Relaxed structures from a DFT study of SiCl2CH3 adsorbed on Si-terminated CoSi2(111)

They can include metastable forms and reference structures, such as a clean host or a free molecule. Learned potentials proposed many of the starting structures, and made any amorphous part.

A slab (CCl2Co36H3Si73), relaxed in rev-vdW-DF2 with the first 54 atoms held:
115
Lattice="11.3475 0 0 -5.6737 9.8272 0 0 0 27.5" pbc="T T F"
Si 0 2.184 6
Si 3.783 2.184 6
Si 7.565 2.184 6
Si -1.891 5.46 6
Si 1.891 5.46 6
Si 5.674 5.46 6
Si -3.782 8.735 6
Si 0 8.735 6
Si 3.783 8.735 6
Co 1.891 1.092 6.772
Co 5.674 1.092 6.772
Co 9.456 1.092 6.772
Co 0 4.368 6.772
Co 3.783 4.368 6.772
Co 7.565 4.368 6.772
Co -1.891 7.643 6.772
Co 1.891 7.643 6.772
Co 5.674 7.643 6.772
Si 0 0 7.544
Si 3.783 0 7.544
Si 7.565 0 7.544
Si -1.891 3.276 7.544
Si 1.891 3.276 7.544
Si 5.674 3.276 7.544
Si -3.783 6.552 7.544
Si 0 6.552 7.544
Si 3.783 6.552 7.544
Si 1.891 1.092 9.088
Si 5.674 1.092 9.088
Si 9.456 1.092 9.088
Si 0 4.368 9.088
Si 3.783 4.368 9.088
Si 7.565 4.368 9.088
Si -1.891 7.643 9.088
Si 1.891 7.643 9.088
Si 5.674 7.643 9.088
Co 0 0 9.861
Co 3.783 0 9.861
Co 7.565 0 9.861
Co -1.891 3.276 9.861
Co 1.891 3.276 9.861
Co 5.674 3.276 9.861
Co -3.783 6.552 9.861
Co 0 6.552 9.861
Co 3.783 6.552 9.861
Si 0 2.184 10.633
Si 3.783 2.184 10.633
Si 7.565 2.184 10.633
Si -1.891 5.46 10.633
Si 1.891 5.46 10.633
Si 5.674 5.46 10.633
Si -3.782 8.735 10.633
Si 0 8.735 10.633
Si 3.783 8.735 10.633
Si -1.861 3.259 12.191
Si 1.923 3.258 12.187
Si 5.707 3.26 12.191
Si -3.752 6.53 12.191
Si 0.017 6.524 12.197
Si 3.826 6.524 12.197
Si -5.642 9.809 12.187
Si -1.859 9.808 12.187
Si 1.921 9.825 12.196
Co 0.03 2.168 12.927
Co 3.811 2.166 12.926
Co 1.919 5.442 12.932
Co -3.752 8.718 12.928
Co 0.028 8.717 12.931
Co 3.811 8.718 12.927
Co 7.593 2.191 12.959
Co -1.883 5.431 12.958
Co 5.72 5.432 12.961
Si 1.916 1.078 13.699
Si 5.697 1.08 13.703
Si 9.481 1.08 13.7
Si 0.021 4.352 13.71
Si 3.808 4.351 13.705
Si -1.869 7.627 13.71
Si 1.915 7.629 13.702
Si 5.7 7.63 13.701
Si 7.589 4.354 13.8
Si 0.04 2.161 15.233
Si 3.788 2.16 15.233
Si 1.913 5.442 15.247
Si -3.758 8.741 15.234
Si 0.019 8.722 15.246
Si 3.807 8.721 15.241
Si 7.586 2.19 15.282
Si -1.885 5.437 15.278
Si 5.712 5.435 15.283
Co 1.912 1.08 16.005
Co 5.692 1.083 16
Co 9.479 1.079 15.993
Co 0.017 4.352 16.013
Co 3.805 4.35 16.002
Co -1.875 7.628 16.013
Co 1.913 7.631 16.005
Co 5.697 7.632 15.995
Co 7.588 4.356 16.277
Si -1.822 3.225 16.677
Si 5.638 3.234 16.688
Si 1.908 3.264 16.703
Si 0.025 6.547 16.678
Si 3.794 6.545 16.68
Si -3.773 6.605 16.678
Si -5.658 9.818 16.696
Si -1.875 9.819 16.702
Si 1.908 9.813 16.676
Si 7.609 4.37 18.617
H -2.242 6.237 19.343
H -1.37 4.678 19.355
Cl 7.527 2.429 19.462
Cl 5.902 5.293 19.466
C -2.331 5.166 19.576
H -2.548 5.052 20.649

A slab (CCl2Co36H3Si73), relaxed in rev-vdW-DF2 with the first 54 atoms held:
115
Lattice="11.3475 0 0 -5.6737 9.8272 0 0 0 27.5" pbc="T T F"
Si 0 2.184 6
Si 3.783 2.184 6
Si 7.565 2.184 6
Si -1.891 5.46 6
Si 1.891 5.46 6
Si 5.674 5.46 6
Si -3.782 8.735 6
Si 0 8.735 6
Si 3.783 8.735 6
Co 1.891 1.092 6.772
Co 5.674 1.092 6.772
Co 9.456 1.092 6.772
Co 0 4.368 6.772
Co 3.783 4.368 6.772
Co 7.565 4.368 6.772
Co -1.891 7.643 6.772
Co 1.891 7.643 6.772
Co 5.674 7.643 6.772
Si 0 0 7.544
Si 3.783 0 7.544
Si 7.565 0 7.544
Si -1.891 3.276 7.544
Si 1.891 3.276 7.544
Si 5.674 3.276 7.544
Si -3.783 6.552 7.544
Si 0 6.552 7.544
Si 3.783 6.552 7.544
Si 1.891 1.092 9.088
Si 5.674 1.092 9.088
Si 9.456 1.092 9.088
Si 0 4.368 9.088
Si 3.783 4.368 9.088
Si 7.565 4.368 9.088
Si -1.891 7.643 9.088
Si 1.891 7.643 9.088
Si 5.674 7.643 9.088
Co 0 0 9.861
Co 3.783 0 9.861
Co 7.565 0 9.861
Co -1.891 3.276 9.861
Co 1.891 3.276 9.861
Co 5.674 3.276 9.861
Co -3.783 6.552 9.861
Co 0 6.552 9.861
Co 3.783 6.552 9.861
Si 0 2.184 10.633
Si 3.783 2.184 10.633
Si 7.565 2.184 10.633
Si -1.891 5.46 10.633
Si 1.891 5.46 10.633
Si 5.674 5.46 10.633
Si -3.782 8.735 10.633
Si 0 8.735 10.633
Si 3.783 8.735 10.633
Si -1.86 3.259 12.187
Si 1.924 3.26 12.191
Si 5.704 3.259 12.191
Si -3.766 6.524 12.197
Si 0.043 6.524 12.197
Si 3.813 6.53 12.191
Si -5.641 9.808 12.187
Si -1.862 9.825 12.196
Si 1.923 9.809 12.187
Co 0.028 2.166 12.926
Co 7.595 2.168 12.927
Co -1.864 5.442 12.932
Co -3.754 8.717 12.931
Co 0.028 8.718 12.927
Co 3.813 8.719 12.927
Co 3.81 2.192 12.959
Co 1.937 5.432 12.961
Co 5.682 5.432 12.958
Si 1.914 1.08 13.704
Si 5.698 1.081 13.7
Si 9.48 1.078 13.698
Si 0.025 4.351 13.704
Si 7.585 4.352 13.71
Si -1.868 7.63 13.702
Si 1.917 7.63 13.701
Si 5.696 7.628 13.71
Si 3.806 4.355 13.8
Si 0.006 2.16 15.233
Si 7.605 2.162 15.233
Si -1.87 5.442 15.247
Si -3.764 8.723 15.246
Si 0.024 8.722 15.241
Si 3.807 8.742 15.234
Si 3.803 2.191 15.282
Si 1.929 5.436 15.282
Si 5.68 5.438 15.278
Co 1.909 1.084 16
Co 5.696 1.08 15.993
Co 9.476 1.08 16.005
Co 0.022 4.351 16.001
Co 7.581 4.353 16.013
Co -1.87 7.632 16.005
Co 1.914 7.633 15.995
Co 5.69 7.628 16.012
Co 3.805 4.357 16.276
Si 1.855 3.235 16.688
Si 5.742 3.226 16.677
Si -1.875 3.264 16.703
Si -3.758 6.548 16.678
Si 0.011 6.546 16.68
Si 3.791 6.607 16.677
Si -5.658 9.819 16.702
Si -1.875 9.814 16.676
Si 1.907 9.818 16.695
Si 3.826 4.372 18.617
H 6.193 4.722 19.336
H 5.286 6.262 19.359
Cl 3.772 2.43 19.462
Cl 2.107 5.271 19.466
C 5.223 5.185 19.576
H 5.022 5.048 20.648

A slab (CCl2Co36H3Si73), relaxed in rev-vdW-DF2 with the first 54 atoms held:
115
Lattice="11.3475 0 0 -5.6737 9.8272 0 0 0 27.5" pbc="T T F"
Si 0 2.184 6
Si 3.783 2.184 6
Si 7.565 2.184 6
Si -1.891 5.46 6
Si 1.891 5.46 6
Si 5.674 5.46 6
Si -3.782 8.735 6
Si 0 8.735 6
Si 3.783 8.735 6
Co 1.891 1.092 6.772
Co 5.674 1.092 6.772
Co 9.456 1.092 6.772
Co 0 4.368 6.772
Co 3.783 4.368 6.772
Co 7.565 4.368 6.772
Co -1.891 7.643 6.772
Co 1.891 7.643 6.772
Co 5.674 7.643 6.772
Si 0 0 7.544
Si 3.783 0 7.544
Si 7.565 0 7.544
Si -1.891 3.276 7.544
Si 1.891 3.276 7.544
Si 5.674 3.276 7.544
Si -3.783 6.552 7.544
Si 0 6.552 7.544
Si 3.783 6.552 7.544
Si 1.891 1.092 9.088
Si 5.674 1.092 9.088
Si 9.456 1.092 9.088
Si 0 4.368 9.088
Si 3.783 4.368 9.088
Si 7.565 4.368 9.088
Si -1.891 7.643 9.088
Si 1.891 7.643 9.088
Si 5.674 7.643 9.088
Co 0 0 9.861
Co 3.783 0 9.861
Co 7.565 0 9.861
Co -1.891 3.276 9.861
Co 1.891 3.276 9.861
Co 5.674 3.276 9.861
Co -3.783 6.552 9.861
Co 0 6.552 9.861
Co 3.783 6.552 9.861
Si 0 2.184 10.633
Si 3.783 2.184 10.633
Si 7.565 2.184 10.633
Si -1.891 5.46 10.633
Si 1.891 5.46 10.633
Si 5.674 5.46 10.633
Si -3.782 8.735 10.633
Si 0 8.735 10.633
Si 3.783 8.735 10.633
Si -1.858 3.261 12.191
Si 1.922 3.258 12.191
Si 5.705 3.259 12.187
Si -3.738 6.526 12.197
Si 0.029 6.53 12.191
Si 3.801 6.523 12.196
Si -5.64 9.825 12.196
Si -1.861 9.808 12.187
Si 1.922 9.809 12.187
Co 3.812 2.167 12.926
Co 7.593 2.168 12.928
Co 5.704 5.442 12.932
Co -3.752 8.717 12.932
Co 0.027 8.719 12.927
Co 3.813 8.718 12.926
Co 0.029 2.191 12.959
Co -1.846 5.433 12.959
Co 1.899 5.431 12.959
Si 1.916 1.081 13.704
Si 5.697 1.078 13.699
Si 9.48 1.08 13.7
Si 3.804 4.351 13.705
Si 7.591 4.352 13.711
Si -1.865 7.629 13.711
Si 1.914 7.629 13.699
Si 5.697 7.63 13.703
Si 0.022 4.355 13.799
Si 3.822 2.161 15.232
Si 7.57 2.162 15.234
Si 5.698 5.442 15.247
Si -3.755 8.722 15.247
Si 0.022 8.742 15.234
Si 3.805 8.723 15.24
Si 0.024 2.191 15.282
Si -1.854 5.438 15.278
Si 1.896 5.436 15.282
Co 1.915 1.083 15.999
Co 5.694 1.08 16.005
Co 9.476 1.081 15.994
Co 3.801 4.351 16.001
Co 7.591 4.353 16.014
Co -1.865 7.629 16.015
Co 1.911 7.633 15.992
Co 5.694 7.632 16.005
Co 0.018 4.357 16.276
Si 1.961 3.235 16.688
Si 9.422 3.226 16.676
Si 5.689 3.264 16.703
Si -3.777 6.548 16.683
Si 3.802 6.545 16.676
Si 0.026 6.606 16.677
Si -5.659 9.814 16.676
Si -1.874 9.82 16.703
Si 1.909 9.817 16.695
Si -0.013 4.375 18.615
H -1.556 6.211 19.323
H -2.378 4.626 19.38
Cl 0.105 2.437 19.464
Cl 1.681 5.328 19.459
C -1.431 5.148 19.578
H -1.196 5.064 20.649

A slab (CCl2Co36H3Si73), relaxed in rev-vdW-DF2 with the first 54 atoms held:
115
Lattice="11.3475 0 0 -5.6737 9.8272 0 0 0 27.5" pbc="T T F"
Si 0 2.184 6
Si 3.783 2.184 6
Si 7.565 2.184 6
Si -1.891 5.46 6
Si 1.891 5.46 6
Si 5.674 5.46 6
Si -3.782 8.735 6
Si 0 8.735 6
Si 3.783 8.735 6
Co 1.891 1.092 6.772
Co 5.674 1.092 6.772
Co 9.456 1.092 6.772
Co 0 4.368 6.772
Co 3.783 4.368 6.772
Co 7.565 4.368 6.772
Co -1.891 7.643 6.772
Co 1.891 7.643 6.772
Co 5.674 7.643 6.772
Si 0 0 7.544
Si 3.783 0 7.544
Si 7.565 0 7.544
Si -1.891 3.276 7.544
Si 1.891 3.276 7.544
Si 5.674 3.276 7.544
Si -3.783 6.552 7.544
Si 0 6.552 7.544
Si 3.783 6.552 7.544
Si 1.891 1.092 9.088
Si 5.674 1.092 9.088
Si 9.456 1.092 9.088
Si 0 4.368 9.088
Si 3.783 4.368 9.088
Si 7.565 4.368 9.088
Si -1.891 7.643 9.088
Si 1.891 7.643 9.088
Si 5.674 7.643 9.088
Co 0 0 9.861
Co 3.783 0 9.861
Co 7.565 0 9.861
Co -1.891 3.276 9.861
Co 1.891 3.276 9.861
Co 5.674 3.276 9.861
Co -3.783 6.552 9.861
Co 0 6.552 9.861
Co 3.783 6.552 9.861
Si 0 2.184 10.633
Si 3.783 2.184 10.633
Si 7.565 2.184 10.633
Si -1.891 5.46 10.633
Si 1.891 5.46 10.633
Si 5.674 5.46 10.633
Si -3.782 8.735 10.633
Si 0 8.735 10.633
Si 3.783 8.735 10.633
Si -1.858 3.274 12.196
Si 1.921 3.257 12.187
Si 5.704 3.258 12.187
Si -3.749 6.537 12.191
Si 0.03 6.534 12.191
Si 3.814 6.535 12.187
Si -5.63 9.802 12.197
Si -1.862 9.806 12.191
Si 1.909 9.799 12.196
Co 0.03 2.166 12.932
Co 3.81 2.167 12.928
Co 7.595 2.166 12.926
Co 1.921 5.442 12.926
Co 5.702 5.444 12.927
Co 3.813 8.718 12.932
Co -1.863 5.467 12.959
Co -3.737 8.709 12.959
Co 0.008 8.707 12.959
Si 1.917 1.077 13.711
Si 5.696 1.077 13.7
Si 9.48 1.078 13.703
Si 0.025 4.357 13.704
Si 3.806 4.354 13.699
Si 7.588 4.355 13.699
Si 1.913 7.627 13.704
Si 5.699 7.628 13.711
Si -1.869 7.63 13.799
Si 0.027 2.171 15.247
Si 3.804 2.19 15.234
Si 7.587 2.171 15.24
Si 1.931 5.436 15.232
Si 5.679 5.437 15.234
Si 3.807 8.718 15.247
Si -1.868 5.467 15.282
Si -3.745 8.713 15.278
Si 0.005 8.711 15.282
Co 1.917 1.077 16.015
Co 5.693 1.08 15.994
Co 9.476 1.08 16.005
Co 0.023 4.359 16.001
Co 3.802 4.356 16.005
Co 7.584 4.356 15.993
Co 1.91 7.627 16
Co 5.699 7.628 16.015
Co -1.874 7.633 16.276
Si 3.808 0.054 16.677
Si -1.877 3.262 16.676
Si 1.908 3.269 16.703
Si 5.691 3.265 16.695
Si 0.07 6.511 16.688
Si 3.797 6.539 16.703
Si 7.53 6.501 16.677
Si -5.668 9.824 16.683
Si 1.91 9.821 16.676
Si -1.906 7.65 18.616
H -4.272 8.021 19.334
H -3.347 9.549 19.369
Cl -1.855 5.707 19.461
Cl -0.182 8.543 19.463
C -3.298 8.47 19.577
H -3.097 8.324 20.649

A slab (CCl2Co36H3Si73), relaxed in rev-vdW-DF2 with the first 54 atoms held:
115
Lattice="11.3475 0 0 -5.6737 9.8272 0 0 0 27.5" pbc="T T F"
Si 0 2.184 6
Si 3.783 2.184 6
Si 7.565 2.184 6
Si -1.891 5.46 6
Si 1.891 5.46 6
Si 5.674 5.46 6
Si -3.782 8.735 6
Si 0 8.735 6
Si 3.783 8.735 6
Co 1.891 1.092 6.772
Co 5.674 1.092 6.772
Co 9.456 1.092 6.772
Co 0 4.368 6.772
Co 3.783 4.368 6.772
Co 7.565 4.368 6.772
Co -1.891 7.643 6.772
Co 1.891 7.643 6.772
Co 5.674 7.643 6.772
Si 0 0 7.544
Si 3.783 0 7.544
Si 7.565 0 7.544
Si -1.891 3.276 7.544
Si 1.891 3.276 7.544
Si 5.674 3.276 7.544
Si -3.783 6.552 7.544
Si 0 6.552 7.544
Si 3.783 6.552 7.544
Si 1.891 1.092 9.088
Si 5.674 1.092 9.088
Si 9.456 1.092 9.088
Si 0 4.368 9.088
Si 3.783 4.368 9.088
Si 7.565 4.368 9.088
Si -1.891 7.643 9.088
Si 1.891 7.643 9.088
Si 5.674 7.643 9.088
Co 0 0 9.861
Co 3.783 0 9.861
Co 7.565 0 9.861
Co -1.891 3.276 9.861
Co 1.891 3.276 9.861
Co 5.674 3.276 9.861
Co -3.783 6.552 9.861
Co 0 6.552 9.861
Co 3.783 6.552 9.861
Si 0 2.184 10.633
Si 3.783 2.184 10.633
Si 7.565 2.184 10.633
Si -1.891 5.46 10.633
Si 1.891 5.46 10.633
Si 5.674 5.46 10.633
Si -3.782 8.735 10.633
Si 0 8.735 10.633
Si 3.783 8.735 10.633
Si -1.859 3.258 12.194
Si 1.926 3.256 12.193
Si 5.705 3.259 12.178
Si -3.75 6.532 12.193
Si 0.034 6.531 12.188
Si 3.818 6.532 12.193
Si -5.641 9.809 12.19
Si -1.859 9.809 12.193
Si 1.924 9.81 12.194
Co 0.03 2.167 12.943
Co 7.595 2.169 12.95
Co -1.856 5.446 12.931
Co 1.918 5.445 12.929
Co -3.755 8.719 12.943
Co 0.03 8.71 12.927
Co 3.814 8.719 12.943
Co 3.812 2.166 12.95
Co 5.705 5.443 12.951
Si 1.915 1.078 13.71
Si 5.699 1.072 13.686
Si 9.482 1.078 13.707
Si 0.026 4.354 13.711
Si 3.803 4.356 13.695
Si 7.595 4.357 13.697
Si -1.867 7.63 13.71
Si 1.916 7.629 13.708
Si 5.698 7.63 13.713
Si -1.855 5.451 15.242
Si 1.908 5.451 15.242
Si 0.026 8.708 15.238
Si 0.026 2.174 15.26
Si 3.812 2.174 15.277
Si 7.587 2.175 15.278
Si 5.7 5.441 15.276
Si -3.754 8.72 15.26
Si 3.807 8.72 15.261
Co 1.915 1.079 16.014
Co 5.697 1.058 15.965
Co 9.48 1.08 16.01
Co 0.024 4.361 16.018
Co 3.792 4.365 15.981
Co 7.604 4.367 15.983
Co -1.861 7.629 16.017
Co 1.909 7.628 16.014
Co 5.698 7.631 16.02
Si -1.87 3.273 16.675
Si 1.908 3.273 16.675
Si 5.694 3.259 16.7
Si -3.754 6.544 16.671
Si 0.019 6.543 16.708
Si 3.792 6.543 16.672
Si -5.656 9.819 16.685
Si -1.866 9.812 16.671
Si 1.904 9.812 16.668
Si 5.694 3.215 19.058
H 6.595 5.445 19.616
H 4.804 5.454 19.607
Cl 4.021 2.166 19.719
Cl 7.361 2.162 19.726
C 5.695 4.879 19.897
H 5.69 4.736 20.988
